Relaxed structures from a DFT study of Te on As's site at the As core of the 30° Shockley partial in GaAs (F-43m)

They can include metastable forms and reference structures, such as a clean host or a free molecule. Learned potentials proposed many of the starting structures, and made any amorphous part.

The defect in the dipole's cell (As287Ga288Te, charge -1), relaxed in r2SCAN:
576
Lattice="21.4436 -19.6645 0.9696 20.3312 19.6645 -0.8532 0 0 16.0337" pbc="T T T"
As 12.495 9.405 -0.365
Ga 28.728 10.245 -0.278
As 17.193 6.129 -0.188
As 24.154 6.127 -0.152
Ga 19.513 6.941 -0.153
Ga 26.46 6.946 -0.203
As 19.491 9.396 -0.164
As 26.432 9.398 -0.204
Ga 14.829 10.214 -0.236
Ga 21.809 10.213 -0.155
As 14.856 12.675 -0.206
Ga 17.249 3.674 -0.123
Ga 24.219 3.674 -0.099
As 21.816 12.669 -0.118
Ga 17.188 13.487 -0.131
Ga 24.129 13.493 -0.143
As 24.166 15.948 -0.065
As 17.251 15.942 -0.044
Ga 19.583 16.776 -0.017
As 12.878 -0.445 0.057
Ga 15.148 0.391 0.063
Ga 26.862 -2.857 0.235
Ga 12.954 -2.889 0.295
As 31.643 -3.586 0.394
Ga 10.717 -6.208 0.508
Ga 31.624 -6.068 0.492
As 10.691 -3.784 0.487
As 8.396 -6.985 0.609
Ga 6.141 -2.874 0.723
As 6.244 -0.404 0.825
Ga 33.999 -2.808 0.862
Ga 3.977 0.424 0.964
As 41.212 -0.425 1.098
Ga 38.927 0.412 1.161
As 4.22 2.882 1.203
Ga 6.57 3.706 1.243
As 34.159 -0.366 1.282
As 6.633 6.161 1.357
Ga 34.488 3.747 1.508
As 34.527 6.187 1.538
Ga 8.983 6.927 1.54
Ga 11.328 10.252 1.612
As 11.397 2.801 1.656
As 32.188 2.996 1.676
As 13.682 6.117 1.716
Ga 29.909 7.001 1.675
As 29.894 9.439 1.699
Ga 13.727 3.653 1.787
As 27.623 6.137 1.792
Ga 16.011 6.937 1.801
As 15.999 9.396 1.782
As 22.962 9.39 1.845
Ga 18.325 10.211 1.837
Ga 25.272 10.204 1.81
As 25.262 12.653 1.847
As 18.435 2.855 1.902
As 25.383 2.857 1.909
Ga 20.745 3.671 1.915
Ga 27.679 3.681 1.85
As 20.681 6.124 1.859
Ga 22.992 6.938 1.853
As 18.341 12.668 1.875
Ga 20.662 13.489 1.895
As 23.224 -0.419 2.043
As 30.042 -0.408 1.954
Ga 11.753 0.39 2.05
Ga 25.522 0.404 2.006
As 20.711 15.945 1.98
Ga 23.029 16.782 1.961
As 16.304 -0.422 2.087
Ga 18.59 0.405 2.051
As 18.727 -16.79 2.211
Ga 21.039 -15.959 2.176
As 21.046 -3.686 2.186
Ga 16.408 -2.873 2.21
Ga 23.357 -2.87 2.188
As 21.106 -13.503 2.252
Ga 16.499 -12.67 2.314
Ga 23.427 -12.683 2.259
As 16.504 -10.22 2.336
As 23.45 -10.226 2.288
Ga 18.812 -9.405 2.291
Ga 25.775 -9.412 2.329
As 18.792 -6.954 2.272
As 25.768 -6.955 2.304
Ga 21.103 -6.138 2.255
As 14.116 -3.706 2.293
As 28.053 -3.678 2.282
Ga 30.373 -2.821 2.319
Ga 14.161 -6.156 2.35
Ga 28.094 -6.135 2.375
Ga 32.168 0.656 2.377
As 30.45 -10.259 2.477
Ga 11.881 -9.442 2.461
As 11.87 -7.005 2.491
As 32.793 -6.935 2.533
Ga 7.234 -6.202 2.634
Ga 9.559 -3.096 2.552
As 7.231 -3.759 2.7
Ga 35.135 -6.151 2.756
As 35.189 -3.693 2.844
Ga 37.545 -2.891 2.938
Ga 7.26 0.477 2.878
As 2.832 -0.416 2.964
Ga 0.547 0.418 3.024
As 37.784 -0.438 3.148
Te 9.598 -0.558 3.247
Ga 35.503 0.365 3.247
As 7.73 2.875 3.266
As 35.614 2.853 3.462
Ga 10.143 3.566 3.592
As 10.151 6.06 3.582
Ga 33.381 6.988 3.562
As 12.491 9.398 3.644
Ga 31.083 3.849 3.691
As 31.051 6.263 3.683
Ga 12.483 6.919 3.692
Ga 28.737 10.22 3.728
As 14.938 2.839 3.833
As 28.841 2.862 3.842
As 17.192 6.125 3.821
Ga 26.465 6.947 3.803
As 19.489 9.393 3.844
As 26.433 9.396 3.803
Ga 14.823 10.214 3.773
As 14.845 12.679 3.805
As 21.919 2.853 3.93
Ga 17.253 3.671 3.886
Ga 24.22 3.671 3.907
As 24.159 6.124 3.855
Ga 19.512 6.938 3.856
Ga 21.806 10.21 3.853
As 21.812 12.665 3.89
Ga 17.178 13.486 3.882
Ga 24.125 13.486 3.867
As 24.162 15.943 3.942
Ga 22.066 0.402 4.038
Ga 28.914 0.381 3.979
As 17.232 15.942 3.976
Ga 19.56 16.776 3.997
As 19.775 -0.418 4.056
As 26.63 -0.421 4.054
Ga 15.158 0.393 4.091
As 22.178 -16.783 4.174
Ga 17.575 -15.965 4.233
Ga 24.507 -15.952 4.182
As 17.583 -3.693 4.212
As 24.533 -3.691 4.217
Ga 19.882 -2.869 4.181
As 12.877 -0.438 4.162
As 17.639 -13.506 4.3
As 24.581 -13.496 4.266
Ga 19.95 -12.684 4.264
Ga 26.914 -12.682 4.326
As 19.967 -10.228 4.292
As 26.949 -10.22 4.348
Ga 22.283 -9.411 4.288
As 15.333 -6.967 4.339
As 22.268 -6.956 4.269
Ga 17.635 -6.143 4.279
Ga 24.587 -6.144 4.292
Ga 12.97 -2.895 4.305
Ga 26.85 -2.865 4.25
As 13.052 -10.243 4.439
Ga 15.351 -9.414 4.353
As 29.298 -6.934 4.405
As 31.658 -3.584 4.398
Ga 29.285 -9.408 4.454
Ga 10.723 -6.237 4.532
Ga 31.629 -6.067 4.498
As 8.398 -7.003 4.616
As 10.708 -3.805 4.565
Ga 6.14 -2.889 4.743
Ga 34.038 -2.846 4.855
As 6.226 -0.418 4.905
Ga 32.253 0.651 4.86
Ga 3.958 0.428 5
As 41.15 -0.422 5.127
Ga 38.862 0.413 5.202
As 4.214 2.883 5.216
As 34.374 -0.432 5.277
Ga 6.566 3.698 5.275
As 6.631 6.154 5.372
Ga 34.509 3.75 5.487
As 34.536 6.189 5.547
Ga 8.982 6.924 5.549
As 32.226 2.975 5.64
Ga 11.326 10.252 5.62
As 11.382 2.767 5.683
As 13.674 6.101 5.724
Ga 29.904 7.002 5.716
As 29.894 9.436 5.723
Ga 13.72 3.632 5.796
Ga 27.671 3.683 5.829
As 27.618 6.137 5.802
Ga 16.005 6.929 5.808
As 15.995 9.389 5.788
Ga 18.322 10.204 5.845
Ga 25.272 10.199 5.818
As 30.242 -0.351 5.948
As 18.445 2.855 5.909
As 25.376 2.856 5.918
Ga 20.752 3.672 5.923
As 20.684 6.124 5.866
Ga 22.995 6.936 5.858
As 22.962 9.388 5.853
As 25.261 12.648 5.855
As 18.338 12.66 5.881
Ga 20.658 13.483 5.902
Ga 18.63 0.407 6.049
Ga 25.487 0.402 6.045
As 20.704 15.938 5.982
Ga 23.017 16.776 5.965
As 16.356 -0.428 6.079
As 23.2 -0.422 6.071
As 18.71 -16.788 6.224
Ga 21.026 -15.956 6.19
As 21.045 -3.688 6.201
Ga 16.43 -2.881 6.214
Ga 23.354 -2.872 6.201
Ga 11.653 0.35 6.182
As 21.099 -13.5 6.263
Ga 16.505 -12.669 6.321
Ga 23.42 -12.677 6.271
As 16.507 -10.221 6.349
As 23.45 -10.22 6.297
Ga 18.814 -9.406 6.303
Ga 25.776 -9.404 6.341
As 18.793 -6.955 6.287
As 25.775 -6.946 6.313
Ga 21.103 -6.14 6.268
As 14.143 -3.723 6.29
As 28.075 -3.658 6.287
Ga 30.401 -2.784 6.318
Ga 14.178 -6.173 6.354
Ga 28.104 -6.12 6.381
As 30.448 -10.262 6.484
Ga 11.894 -9.482 6.465
As 11.899 -7.057 6.484
As 32.788 -6.935 6.543
Ga 7.235 -6.21 6.638
Ga 9.543 -3.033 6.612
As 7.231 -3.769 6.716
Ga 35.128 -6.15 6.776
As 35.172 -3.691 6.879
Ga 7.339 0.427 6.943
Ga 37.522 -2.879 6.96
As 2.795 -0.421 6.967
Ga 0.528 0.423 7.021
As 9.524 -0.626 7.196
As 37.699 -0.419 7.202
Ga 35.406 0.443 7.336
As 7.751 2.849 7.28
As 35.595 2.901 7.486
Ga 10.15 3.587 7.608
As 10.153 6.072 7.59
Ga 33.379 6.977 7.579
Ga 31.084 3.728 7.679
As 31.071 6.178 7.684
Ga 12.486 6.925 7.697
As 12.492 9.401 7.65
Ga 28.728 10.227 7.736
As 14.949 2.845 7.838
As 28.813 2.885 7.842
As 17.195 6.129 7.827
Ga 26.46 6.939 7.814
As 26.43 9.39 7.812
Ga 14.827 10.211 7.781
As 14.852 12.672 7.811
Ga 29 0.441 7.914
As 21.918 2.853 7.942
Ga 17.261 3.676 7.89
Ga 24.221 3.673 7.918
As 24.154 6.125 7.865
Ga 19.515 6.94 7.863
As 19.489 9.394 7.853
Ga 21.806 10.208 7.861
As 21.808 12.662 7.898
Ga 17.184 13.484 7.887
Ga 24.119 13.48 7.873
As 24.141 15.934 7.947
As 26.701 -0.409 8.033
As 17.242 15.939 7.974
Ga 19.57 16.775 8.005
As 12.972 -0.466 8.11
As 19.755 -0.418 8.085
Ga 15.218 0.405 8.06
Ga 22.046 0.401 8.063
As 22.174 -16.781 8.181
Ga 24.504 -15.947 8.194
As 17.579 -3.693 8.231
As 24.542 -3.683 8.225
Ga 19.878 -2.87 8.195
Ga 17.574 -15.959 8.251
As 17.637 -13.501 8.314
As 24.579 -13.492 8.274
Ga 19.948 -12.682 8.278
Ga 26.914 -12.686 8.34
As 19.969 -10.226 8.304
Ga 22.285 -9.408 8.3
As 22.273 -6.953 8.279
Ga 17.631 -6.145 8.294
Ga 24.592 -6.137 8.301
Ga 12.996 -2.924 8.298
Ga 26.861 -2.857 8.252
As 26.948 -10.223 8.358
Ga 15.346 -9.419 8.366
As 15.328 -6.97 8.359
As 29.294 -6.935 8.414
As 31.642 -3.585 8.41
As 13.043 -10.247 8.467
Ga 29.283 -9.409 8.461
Ga 10.739 -6.309 8.501
Ga 31.623 -6.068 8.509
As 10.764 -3.901 8.498
As 8.397 -7.004 8.62
Ga 6.109 -2.898 8.742
Ga 33.998 -2.808 8.879
As 6.139 -0.425 8.881
Ga 3.898 0.442 8.995
As 41.183 -0.426 9.136
Ga 38.906 0.412 9.189
As 4.216 2.887 9.222
As 34.161 -0.366 9.3
Ga 6.585 3.679 9.285
As 6.635 6.142 9.382
Ga 34.488 3.745 9.532
As 34.529 6.185 9.568
Ga 8.982 6.928 9.559
Ga 11.328 10.252 9.628
As 9.577 -0.627 9.747
As 11.426 2.804 9.676
As 32.188 2.996 9.696
As 13.689 6.126 9.729
Ga 29.909 7 9.694
As 29.894 9.439 9.718
Ga 13.742 3.667 9.8
As 27.623 6.137 9.811
Ga 16.016 6.942 9.817
As 16.001 9.4 9.798
Ga 25.275 10.207 9.825
As 18.438 2.857 9.92
As 25.383 2.858 9.927
Ga 20.747 3.672 9.932
Ga 27.68 3.681 9.869
As 20.682 6.125 9.876
Ga 22.994 6.939 9.87
As 22.965 9.392 9.861
Ga 18.326 10.212 9.855
As 18.341 12.668 9.893
As 25.269 12.657 9.858
Ga 20.661 13.488 9.914
As 30.043 -0.408 9.972
Ga 11.77 0.382 10.037
Ga 25.524 0.405 10.028
As 20.708 15.943 9.996
Ga 23.025 16.777 9.979
As 16.301 -0.419 10.113
As 23.226 -0.418 10.069
Ga 18.59 0.407 10.076
As 18.719 -16.789 10.232
Ga 21.03 -15.955 10.2
As 21.048 -3.686 10.211
Ga 16.417 -2.872 10.229
Ga 23.359 -2.869 10.209
As 21.101 -13.5 10.273
Ga 16.499 -12.67 10.336
Ga 23.421 -12.679 10.283
As 23.448 -10.224 10.308
Ga 18.813 -9.406 10.313
Ga 25.773 -9.409 10.35
As 18.795 -6.955 10.298
As 25.767 -6.953 10.322
Ga 21.105 -6.138 10.277
As 14.129 -3.712 10.316
As 28.053 -3.678 10.3
Ga 30.373 -2.821 10.337
As 16.505 -10.221 10.361
Ga 14.164 -6.162 10.368
Ga 28.094 -6.134 10.392
Ga 9.569 -3.006 10.425
Ga 32.169 0.656 10.397
As 30.448 -10.258 10.491
Ga 11.883 -9.445 10.491
As 11.873 -7.008 10.522
As 32.792 -6.936 10.549
Ga 7.242 -6.192 10.64
As 7.258 -3.751 10.693
Ga 35.134 -6.152 10.774
Ga 7.495 0.401 10.769
As 35.188 -3.694 10.862
Ga 37.543 -2.893 10.96
As 2.813 -0.422 10.995
Ga 0.535 0.421 11.054
As 37.778 -0.44 11.177
Ga 35.499 0.362 11.272
As 7.802 2.823 11.274
As 35.613 2.851 11.485
Ga 10.179 3.594 11.608
As 10.162 6.079 11.592
Ga 33.378 7 11.589
Ga 31.084 3.852 11.71
As 31.05 6.267 11.703
Ga 12.493 6.93 11.707
As 12.496 9.406 11.66
Ga 28.739 10.236 11.743
As 14.933 2.855 11.849
As 17.193 6.127 11.838
Ga 26.466 6.954 11.82
As 26.435 9.405 11.82
Ga 14.828 10.22 11.79
As 14.848 12.683 11.822
As 21.917 2.855 11.949
As 28.842 2.864 11.861
Ga 17.254 3.672 11.902
Ga 24.219 3.673 11.925
As 24.16 6.128 11.872
Ga 19.513 6.94 11.873
As 19.493 9.395 11.861
Ga 21.81 10.213 11.87
As 21.821 12.669 11.905
Ga 17.182 13.488 11.901
Ga 24.136 13.493 11.88
As 24.183 15.949 11.949
Ga 28.916 0.383 11.997
As 17.237 15.944 11.995
Ga 19.567 16.775 12.018
As 12.785 -0.435 12.129
As 19.763 -0.416 12.083
As 26.632 -0.42 12.074
Ga 15.083 0.408 12.078
Ga 22.058 0.404 12.06
As 22.179 -16.782 12.192
Ga 24.512 -15.953 12.205
As 17.575 -3.688 12.239
As 24.534 -3.689 12.236
Ga 19.876 -2.868 12.203
Ga 17.573 -15.965 12.255
As 17.639 -13.507 12.322
As 24.583 -13.496 12.285
Ga 19.949 -12.684 12.286
Ga 26.918 -12.686 12.346
As 19.968 -10.228 12.313
Ga 22.283 -9.41 12.309
As 22.269 -6.956 12.289
Ga 17.63 -6.139 12.3
Ga 24.588 -6.142 12.311
Ga 12.939 -2.885 12.297
Ga 26.851 -2.865 12.269
As 26.95 -10.222 12.364
Ga 15.348 -9.406 12.375
As 15.326 -6.96 12.366
As 29.299 -6.934 12.422
As 31.658 -3.585 12.416
As 13.046 -10.227 12.474
Ga 29.285 -9.408 12.47
Ga 10.685 -6.135 12.508
Ga 31.629 -6.068 12.515
As 10.645 -3.674 12.508
As 8.393 -6.983 12.63
Ga 6.169 -2.886 12.743
As 6.382 -0.426 12.825
Ga 34.037 -2.847 12.873
Ga 32.252 0.652 12.88
Ga 4.077 0.416 12.95
As 41.155 -0.424 13.157
Ga 38.867 0.412 13.228
As 4.247 2.874 13.219
As 34.37 -0.434 13.299
Ga 6.603 3.671 13.278
As 6.646 6.137 13.376
Ga 34.508 3.752 13.506
As 34.536 6.191 13.566
Ga 8.988 6.928 13.564
Ga 11.329 10.254 13.637
As 11.398 2.802 13.685
As 32.226 2.976 13.658
As 13.683 6.119 13.742
Ga 29.904 7.016 13.732
As 29.89 9.453 13.74
Ga 13.722 3.654 13.816
Ga 27.671 3.689 13.846
As 27.619 6.145 13.819
Ga 16.011 6.939 13.825
As 16.001 9.398 13.805
Ga 25.276 10.212 13.836
As 18.435 2.857 13.928
As 25.377 2.859 13.935
Ga 20.746 3.671 13.942
As 20.683 6.125 13.884
Ga 22.995 6.94 13.876
As 22.966 9.394 13.87
Ga 18.328 10.21 13.862
As 18.348 12.666 13.898
As 25.272 12.663 13.872
Ga 20.669 13.49 13.918
As 30.242 -0.351 13.967
As 20.727 15.945 13.997
Ga 23.048 16.783 13.977
As 16.283 -0.416 14.085
As 23.199 -0.421 14.087
Ga 11.531 0.362 14.086
Ga 18.578 0.406 14.06
Ga 25.486 0.405 14.062
As 18.714 -16.789 14.242
Ga 21.031 -15.958 14.208
As 21.043 -3.686 14.219
Ga 16.395 -2.868 14.227
Ga 23.352 -2.871 14.219
As 21.102 -13.502 14.281
Ga 16.504 -12.665 14.339
Ga 23.423 -12.679 14.289
As 23.452 -10.222 14.315
Ga 18.813 -9.404 14.321
As 18.791 -6.953 14.305
As 25.777 -6.945 14.329
Ga 21.101 -6.138 14.286
As 14.1 -3.696 14.307
As 28.077 -3.659 14.304
Ga 30.402 -2.784 14.335
As 16.506 -10.217 14.368
Ga 25.777 -9.403 14.356
Ga 14.154 -6.145 14.368
Ga 28.106 -6.121 14.398
As 30.451 -10.259 14.5
Ga 11.872 -9.411 14.479
As 11.851 -6.965 14.49
As 32.79 -6.934 14.56
Ga 9.527 -2.848 14.577
Ga 7.244 -6.175 14.658
As 7.258 -3.737 14.727
Ga 35.13 -6.149 14.793
As 35.175 -3.69 14.897
As 2.884 -0.415 14.945
Ga 7.506 0.405 14.883
Ga 37.526 -2.88 14.977
Ga 0.593 0.418 15.021
As 9.645 -0.547 15.236
As 37.7 -0.42 15.222
As 7.758 2.849 15.298
Ga 35.407 0.443 15.354
As 35.598 2.9 15.501
Ga 10.139 3.591 15.605
As 10.158 6.077 15.606
Ga 33.373 6.993 15.586
Ga 31.084 3.732 15.694
As 31.07 6.184 15.698
Ga 12.488 6.929 15.716
Ga 29 0.442 15.93
As 14.937 2.841 15.858
As 28.813 2.887 15.857
As 26.701 -0.409 16.048
As 21.916 2.854 15.958
As 19.737 -0.416 16.086
Ga 22.033 0.401 16.072
As 22.192 -16.785 16.192
Ga 24.522 -15.959 16.199
As 17.562 -3.686 16.238
As 24.543 -3.683 16.24
Ga 19.865 -2.868 16.207
Ga 17.577 -15.96 16.266
As 17.639 -13.502 16.329
As 24.589 -13.501 16.285
Ga 19.95 -12.682 16.293
Ga 26.921 -12.687 16.34
As 19.971 -10.226 16.319
Ga 22.286 -9.408 16.315
As 22.274 -6.953 16.294
Ga 17.62 -6.138 16.305
Ga 24.593 -6.138 16.316
As 26.951 -10.224 16.368
Ga 15.34 -9.408 16.379
As 15.315 -6.958 16.366
As 29.296 -6.936 16.432
As 13.033 -10.224 16.464
Ga 29.286 -9.41 16.477
